Relaxed structures: P4/nmm BiOF(001) on F-43m GaAs(100)

5 cells of BiOF(001) on 4 of GaAs(100), with [2-10] along [01-1]; the film is strained by −4.2% and −4.2% in the plane and +4.6% along its normal. The learned potential PET-MAD placed the film on the substrate, for up to three pairs of terminations. DFT then relaxed up to 6 Å on each side of the interface, with the rest of the substrate held and the rest of the film rigid, and the same atoms of each slab alone.

The strained slab of P4/nmm BiOF(001) alone (30 Bi, 30 F and 30 O atoms), relaxed in r2SCAN+rVV10:
90
Lattice="0 7.9899 0 -7.9899 0 0 0 0 30.72" pbc="T T F"
F -3.582 1.196 6.774
F -0.391 2.794 6.771
F -5.184 4.394 6.772
F -1.985 5.992 6.772
F -6.783 7.585 6.769
Bi -1.186 0.399 7.58
Bi -5.981 1.995 7.575
Bi -2.787 3.595 7.578
Bi -7.58 5.189 7.579
Bi -4.384 6.79 7.578
O -5.184 0.399 8.924
O -7.577 1.199 8.924
O -1.986 1.998 8.924
O -4.384 2.793 8.923
O -6.78 3.59 8.923
O -1.188 4.392 8.925
O -3.585 5.193 8.924
O -5.981 5.99 8.923
O -0.389 6.788 8.923
O -2.784 7.588 8.923
Bi -3.585 1.196 10.269
Bi -0.388 2.795 10.271
Bi -5.182 4.392 10.269
Bi -1.987 5.991 10.27
Bi -6.78 7.588 10.269
F -1.188 0.399 11.133
F -5.983 1.995 11.134
F -2.784 3.593 11.13
F -7.58 5.192 11.134
F -4.385 6.789 11.139
F -3.578 1.197 13.135
F -0.382 2.795 13.135
F -5.176 4.393 13.135
F -1.98 5.991 13.135
F -6.774 7.589 13.135
Bi -1.187 0.399 14.006
Bi -5.981 1.997 14.006
Bi -2.785 3.595 14.006
Bi -7.579 5.193 14.006
Bi -4.383 6.791 14.006
O -5.181 0.399 15.361
O -7.578 1.198 15.362
O -1.985 1.997 15.361
O -4.382 2.796 15.362
O -6.779 3.595 15.361
O -1.186 4.394 15.362
O -3.583 5.193 15.361
O -5.98 5.992 15.362
O -0.387 6.791 15.361
O -2.784 7.59 15.362
Bi -3.579 1.199 16.719
Bi -0.383 2.797 16.719
Bi -5.177 4.395 16.719
Bi -1.981 5.993 16.719
Bi -6.775 7.591 16.719
F -1.185 0.397 17.585
F -5.979 1.995 17.585
F -2.783 3.593 17.585
F -7.577 5.191 17.585
F -4.381 6.789 17.585
F -3.59 1.19 19.595
F -0.394 2.788 19.595
F -5.188 4.386 19.595
F -1.992 5.984 19.595
F -6.786 7.582 19.595
Bi -1.202 0.396 20.477
Bi -5.996 1.994 20.477
Bi -2.8 3.592 20.477
Bi -7.594 5.19 20.477
Bi -4.398 6.788 20.477
O -5.196 0.395 21.824
O -7.592 1.195 21.823
O -2 1.993 21.824
O -4.396 2.793 21.823
O -6.794 3.591 21.824
O -1.2 4.391 21.823
O -3.598 5.189 21.824
O -5.994 5.989 21.823
O -0.402 6.787 21.824
O -2.798 7.587 21.823
Bi -3.6 1.192 23.177
Bi -0.404 2.79 23.177
Bi -5.198 4.388 23.177
Bi -2.002 5.985 23.177
Bi -6.796 7.583 23.177
F -1.195 0.399 23.998
F -5.989 1.997 23.998
F -2.793 3.595 23.998
F -7.587 5.193 23.998
F -4.391 6.791 23.998

The interface (32 As, 30 Bi, 30 F, 32 Ga and 30 O atoms), relaxed in r2SCAN+rVV10:
154
Lattice="0 7.9899 0 -7.9899 0 0 0 0 57.6" pbc="T T F"
As -3.993 1.977 7.294
As -7.988 5.972 7.294
Ga -5.493 1.994 9.079
Ga -2.501 1.994 9.086
Ga -6.496 5.989 9.086
Ga -1.498 5.989 9.079
As -5.992 3.991 10.407
As -1.999 3.994 10.406
As -5.993 7.989 10.406
As -1.997 7.986 10.407
Ga 0 0.022 11.839
Ga -3.995 4.017 11.839
Ga -0.001 3.974 11.838
Ga -3.996 7.969 11.838
As -3.995 1.998 13.254
As 0 1.998 13.254
As -3.995 5.992 13.254
As 0 5.992 13.254
Ga -5.992 1.998 14.666
Ga -1.998 1.998 14.666
Ga -5.992 5.992 14.666
Ga -1.998 5.992 14.666
As -5.992 0 16.078
As -1.998 0 16.078
As -5.992 3.995 16.078
As -1.998 3.995 16.078
Ga -3.995 0 17.491
Ga 0 0 17.491
Ga -3.995 3.995 17.491
Ga 0 3.995 17.491
As -3.995 1.998 18.903
As 0 1.998 18.903
As -3.995 5.992 18.903
As 0 5.992 18.903
Ga -5.992 1.998 20.316
Ga -1.998 1.998 20.316
Ga -5.992 5.992 20.316
Ga -1.998 5.992 20.316
As -5.992 0 21.728
As -1.998 0 21.728
As -5.992 3.995 21.728
As -1.998 3.995 21.728
Ga -3.995 0 23.141
Ga 0 0 23.141
Ga -3.995 3.995 23.141
Ga 0 3.995 23.141
As -3.979 1.997 24.546
As -0.009 1.997 24.571
As -7.963 5.993 24.553
As -4.032 5.995 24.569
Ga -5.967 1.997 25.948
Ga -1.989 5.993 25.908
Ga -2.017 1.988 26.006
Ga -6.02 5.991 26.055
As -5.913 3.937 27.447
As -1.931 4.039 27.369
As -1.965 7.934 27.389
As -5.951 0.057 27.451
Ga -7.939 3.496 28.735
Ga -7.976 0.487 28.759
Ga -3.876 4.505 28.758
Ga -3.932 7.479 28.767
As -0.693 2.01 30.373
As -4.181 5.99 30.529
F -7.616 5.703 33.044
F -1.24 0.87 33.074
F -5.956 2.543 33.06
F -2.79 4.085 33.053
F -4.406 7.39 33.077
Bi -6.79 0.127 33.861
Bi -3.6 1.725 33.858
Bi -0.407 3.332 33.864
Bi -5.199 4.904 33.87
Bi -1.998 6.521 33.854
O -2.8 0.126 35.214
O -5.2 0.93 35.21
O -7.59 1.722 35.2
O -2.003 2.526 35.212
O -4.393 3.323 35.216
O -6.797 4.126 35.205
O -1.197 4.921 35.208
O -3.601 5.722 35.207
O -5.996 6.52 35.201
O -0.403 7.317 35.205
Bi -1.202 0.929 36.549
Bi -5.996 2.523 36.557
Bi -2.797 4.126 36.556
Bi -7.592 5.725 36.556
Bi -4.397 7.32 36.551
F -6.795 0.128 37.416
F -3.603 1.731 37.425
F -0.397 3.333 37.421
F -5.201 4.923 37.41
F -1.992 6.522 37.405
F -1.201 0.925 39.426
F -5.995 2.523 39.426
F -2.799 4.121 39.426
F -7.593 5.719 39.426
F -4.397 7.317 39.426
Bi -6.8 0.127 40.296
Bi -3.604 1.725 40.296
Bi -0.408 3.323 40.296
Bi -5.202 4.921 40.296
Bi -2.006 6.519 40.296
O -2.804 0.127 41.651
O -5.201 0.926 41.653
O -7.598 1.725 41.651
O -2.005 2.524 41.653
O -4.402 3.323 41.651
O -6.799 4.122 41.653
O -1.206 4.921 41.651
O -3.603 5.72 41.653
O -6 6.519 41.651
O -0.407 7.318 41.653
Bi -1.202 0.927 43.009
Bi -5.996 2.525 43.009
Bi -2.8 4.123 43.009
Bi -7.594 5.721 43.009
Bi -4.398 7.319 43.009
F -6.798 0.125 43.875
F -3.602 1.723 43.875
F -0.406 3.321 43.875
F -5.2 4.919 43.875
F -2.004 6.517 43.875
F -1.213 0.918 45.885
F -6.007 2.516 45.885
F -2.811 4.114 45.885
F -7.605 5.712 45.885
F -4.409 7.31 45.885
Bi -6.815 0.124 46.767
Bi -3.619 1.722 46.767
Bi -0.423 3.32 46.767
Bi -5.217 4.918 46.767
Bi -2.021 6.516 46.767
O -2.819 0.123 48.114
O -5.215 0.923 48.114
O -7.613 1.721 48.114
O -2.019 2.521 48.114
O -4.417 3.318 48.114
O -6.813 4.119 48.114
O -1.221 4.917 48.114
O -3.617 5.716 48.114
O -6.015 6.514 48.114
O -0.421 7.314 48.114
Bi -1.223 0.919 49.467
Bi -6.017 2.518 49.467
Bi -2.821 4.115 49.467
Bi -7.615 5.713 49.467
Bi -4.419 7.311 49.467
F -6.808 0.127 50.288
F -3.612 1.725 50.288
F -0.416 3.323 50.288
F -5.21 4.921 50.288
F -2.014 6.519 50.288
